Relaxed structures from a DFT study of C on O's site in SiO2 (P3221)

They can include metastable forms, forms that only their symmetry keeps from distorting, and reference structures, such as a clean host or a free molecule. Many lattices were held, and may come from another functional. Learned potentials proposed many of the starting structures, and made any amorphous part.

A supercell with the defect (1 C, 95 O and 48 Si atoms, charge +2), relaxed in r2SCAN:
144
Lattice="-12.2981 4.2602 0 -2.4596 -12.7805 0 7.3788 4.2602 10.8321" pbc="T T T"
Si -8.411 -6.312 0.044
Si -6.015 -2.009 0
Si -8.514 2.135 0.004
Si -3.576 -6.237 0.072
Si -10.924 -1.938 0.087
O -4.686 -10.139 0.438
O -11.571 -6.03 0.526
O -2.166 -10.227 0.606
O -6.913 -6.084 0.572
O -2.053 -6.13 0.599
O -9.413 -1.768 0.603
O -4.538 -1.744 0.586
O -7.053 2.358 0.633
O -11.963 2.52 0.587
O -2.096 -2.581 1.096
O -6.978 -2.48 1.216
O -9.544 1.727 1.176
O -4.573 1.778 1.196
O -9.28 -6.803 1.322
O -4.5 -6.697 1.308
O -11.883 -2.283 1.329
Si -3.65 -10.476 1.582
Si -8.45 -2.24 1.825
Si -3.517 -2.19 1.752
Si -11.001 2.036 1.798
Si -6.043 1.987 1.837
Si -10.776 -6.55 1.868
Si -6.001 -6.469 1.864
Si -1.093 -6.403 1.88
O -1.431 0.864 2.255
O -11.45 -7.884 2.442
O -9.023 -3.604 2.467
O -4.088 -3.476 2.532
O 0.703 -3.539 2.513
O -6.531 -7.823 2.559
O -1.458 -7.815 2.571
O -6.499 0.628 2.57
O -3.461 -9.424 2.739
O -3.311 -0.947 2.766
O -6.008 -5.256 2.931
O 1.391 -1.066 2.919
O -6.015 3.194 2.906
O -10.876 -5.378 2.958
O -1.232 -5.224 2.969
O -8.429 -1.109 2.975
Si -2.408 0.204 3.422
Si -7.57 -8.463 3.625
Si -2.549 -8.405 3.602
Si -9.987 -4.198 3.621
Si -5.068 -4.14 3.622
Si -9.958 4.297 3.607
Si -0.249 -4.146 3.669
Si -7.535 0.04 3.662
O -3.535 -7.254 4.126
O -3.389 1.307 4.085
O -8.544 -7.32 4.218
O -10.978 -3.076 4.219
O -8.507 1.195 4.225
O 1.387 1.201 4.188
O -6.003 -3.007 4.293
O -1.156 -3.011 4.385
O -1.501 -0.414 4.612
O -1.844 -9.169 4.83
O 0.667 -4.852 4.794
O -9.089 -4.808 4.818
O -4.171 -4.791 4.801
O -4.281 3.645 4.847
O -9.074 3.667 4.811
O -6.686 -0.555 4.913
Si -3.628 -6.206 5.348
Si -8.607 -6.23 5.412
Si 1.217 -6.237 5.401
Si -1.126 -1.765 5.409
Si -3.685 2.244 5.38
Si 1.192 2.221 5.427
Si -8.594 2.255 5.441
Si -6.174 -1.962 5.498
O -7.137 -6.044 6.049
O -2.172 -6.018 6.002
O -9.613 -1.734 6.033
O 0.312 -1.592 6.098
O -2.292 2.504 6.147
O 2.612 2.479 6.138
O -7.161 2.39 6.17
O -4.761 -1.717 6.273
O -4.709 1.55 6.447
O -4.633 -6.812 6.454
O 0.148 1.606 6.511
O -7.172 6.028 6.544
O 0.254 -6.779 6.585
O 2.685 -2.55 6.574
O -7.179 -2.536 6.619
O -2.183 -2.035 6.64
Si -6.074 -6.586 7.127
Si -1.225 -6.561 7.193
Si -8.663 -2.302 7.197
Si -3.629 -2.28 7.232
Si 1.25 -2.254 7.24
Si -6.083 1.876 7.246
Si -1.26 1.919 7.231
Si 3.679 1.947 7.229
O -3.834 -3.786 7.748
O -1.774 -7.948 7.808
O 3.112 -7.939 7.831
O 0.611 -3.636 7.778
O 3.208 0.531 7.848
O -4.093 4.818 7.798
O -1.902 0.547 7.884
O -6.573 0.526 8.067
O -5.909 -5.442 8.274
O -1.222 -5.434 8.358
O 3.696 -5.434 8.381
O -5.887 3.008 8.378
O -1.072 2.965 8.439
O 3.759 3.025 8.43
O 1.385 -1.237 8.489
O -3.782 -1.276 8.744
Si -4.84 -4.429 8.869
Si 2.229 -8.588 9.023
Si -0.283 -4.276 8.962
Si -5.001 4.212 8.983
Si -0.163 4.171 9.016
Si 4.58 -4.297 9.072
Si 2.318 -0.051 9.066
Si -2.619 -0.001 9.198
O -5.607 -3.083 9.405
O -5.939 5.365 9.604
O 1.291 -7.443 9.667
O -1.173 -3.12 9.669
O 1.378 1.093 9.7
O -1.137 5.272 9.68
O 3.73 -3.146 9.766
O -3.628 1.034 9.89
Si -4.966 -1.743 9.993
O -4.029 -4.991 10.125
O 0.656 -4.903 10.109
O -4.031 3.637 10.144
O 5.698 3.609 10.146
O 3.305 -0.609 10.23
O 0.828 3.616 10.161
O -1.629 -0.666 10.254
C -6.724 -1.065 10.393
Si 1.201 -6.264 10.751
Si 6.265 2.225 10.767
